Relaxed structures: Pmmn RuB2(110) on Pnnm InS(100)

2 cells of RuB2(110) on 1 of InS(100), with [001] along [001]; the film is strained by −1.9% and −2.1% in the plane and +1.5% along its normal. The learned potential PET-MAD placed the film on the substrate, for up to three pairs of terminations. DFT then relaxed up to 6 Å on each side of the interface, with the rest of the substrate held and the rest of the film rigid, and the same atoms of each slab alone.

The interface (40 B, 20 In, 20 Ru and 20 S atoms), relaxed in r2SCAN+rVV10:
100
Lattice="3.9544 0 0 0 10.6999 0 0 0 50.4" pbc="T T F"
S 0.004 6.6 6.955
In 1.982 6.918 8.288
S 1.981 9.19 9.44
In 1.972 4.712 10.153
In 0.004 9.355 10.996
S 3.949 3.404 11.158
S 0.005 6.921 11.815
In 3.954 1.146 12.294
In 1.982 6.64 13.427
S 1.977 1.636 13.856
S 1.977 9.064 14.025
In 1.977 4.075 14.501
In 0 9.425 15.624
S 0 3.714 16.1
S 0 6.986 16.269
In 0 1.275 16.744
In 1.977 6.625 17.868
S 1.977 1.636 18.344
S 1.977 9.064 18.513
In 1.977 4.075 18.988
In 0 9.425 20.112
S 0 3.714 20.587
S 0 6.986 20.757
In 0 1.275 21.232
In 1.977 6.625 22.356
S 1.977 1.636 22.831
S 1.977 9.064 23.001
In 1.977 4.075 23.476
In 0 9.425 24.6
S 3.95 3.729 25.062
In 3.9 1.28 25.649
S 0.039 7.134 25.56
In 2.02 6.599 27.107
S 1.93 1.522 27.251
In 1.874 4.01 28.041
S 2.221 8.433 28.818
S 3.853 3.612 29.487
In 3.679 0.914 29.577
In 0.277 8.63 30.481
S 1.796 1.73 31.361
B 2.772 2.205 32.814
B 3.806 4.825 32.823
B 2.663 7.464 32.755
B 3.809 10.186 32.928
Ru 0.665 8.277 33.132
Ru 1.882 0.268 33.314
Ru 0.719 2.996 33.282
Ru 1.87 5.625 33.296
B 3.803 6.388 33.601
B 2.678 9.023 33.612
B 3.817 1.049 33.71
B 2.731 3.735 33.707
B 2.736 0.673 35.226
B 3.807 3.361 35.216
B 2.724 6.021 35.181
B 3.792 8.691 35.153
Ru 0.709 1.424 35.713
Ru 1.872 4.098 35.748
Ru 0.71 6.808 35.682
Ru 1.87 9.452 35.694
B 2.741 2.204 36.2
B 3.799 4.892 36.194
B 2.733 7.556 36.184
B 3.801 10.212 36.18
B 3.807 1.853 37.663
B 2.728 4.528 37.662
B 3.807 7.203 37.663
B 2.728 9.878 37.662
Ru 1.884 2.622 38.159
Ru 0.697 5.298 38.158
Ru 1.884 7.972 38.159
Ru 0.697 10.648 38.158
B 2.728 0.715 38.654
B 3.807 3.393 38.652
B 2.728 6.065 38.654
B 3.807 8.742 38.652
B 3.804 0.377 40.127
B 2.734 3.052 40.127
B 3.804 5.727 40.127
B 2.734 8.402 40.127
Ru 1.883 1.146 40.588
Ru 0.702 3.821 40.585
Ru 1.883 6.496 40.588
Ru 0.702 9.171 40.585
B 3.809 1.905 41.121
B 2.731 4.58 41.123
B 3.809 7.255 41.121
B 2.731 9.93 41.123
B 2.719 1.518 42.708
B 3.825 4.192 42.711
B 2.719 6.868 42.708
B 3.825 9.542 42.711
Ru 0.705 2.273 43.027
Ru 1.883 4.947 43.03
Ru 0.705 7.623 43.027
Ru 1.883 10.297 43.03
B 3.828 0.421 43.47
B 2.711 3.096 43.466
B 3.828 5.771 43.47
B 2.711 8.446 43.466

The strained slab of Pmmn RuB2(110) alone (40 B and 20 Ru atoms), relaxed in r2SCAN+rVV10:
60
Lattice="3.9544 0 0 0 10.6999 0 0 0 24" pbc="T T F"
B 2.686 2.144 6.667
B 3.789 4.819 6.667
B 2.686 7.494 6.667
B 3.789 10.169 6.667
Ru 1.839 0.282 7.136
Ru 0.682 2.957 7.136
Ru 1.839 5.632 7.136
Ru 0.682 8.307 7.136
B 3.792 1.044 7.462
B 2.683 3.718 7.463
B 3.792 6.393 7.462
B 2.683 9.068 7.463
B 2.7 0.671 9.028
B 3.775 3.346 9.028
B 2.7 6.021 9.028
B 3.775 8.695 9.028
Ru 0.679 1.425 9.56
Ru 1.841 4.1 9.56
Ru 0.679 6.775 9.56
Ru 1.841 9.45 9.56
B 2.708 2.201 10.029
B 3.767 4.876 10.028
B 2.708 7.551 10.029
B 3.767 10.226 10.028
B 3.777 1.849 11.505
B 2.698 4.525 11.505
B 3.777 7.199 11.505
B 2.698 9.875 11.505
Ru 1.854 2.619 12.001
Ru 0.667 5.295 12
Ru 1.854 7.968 12.001
Ru 0.667 10.645 12
B 2.697 0.712 12.496
B 3.777 3.389 12.494
B 2.697 6.061 12.496
B 3.777 8.739 12.494
B 3.774 0.373 13.969
B 2.704 3.048 13.969
B 3.774 5.723 13.969
B 2.704 8.398 13.969
Ru 1.852 1.142 14.43
Ru 0.672 3.817 14.427
Ru 1.852 6.492 14.43
Ru 0.672 9.167 14.427
B 3.779 1.901 14.963
B 2.701 4.576 14.965
B 3.779 7.251 14.963
B 2.701 9.926 14.965
B 2.689 1.515 16.55
B 3.795 4.189 16.553
B 2.689 6.865 16.55
B 3.795 9.539 16.553
Ru 0.675 2.269 16.869
Ru 1.853 4.943 16.872
Ru 0.675 7.619 16.869
Ru 1.853 10.293 16.872
B 3.798 0.417 17.312
B 2.681 3.093 17.308
B 3.798 5.767 17.312
B 2.681 8.443 17.308
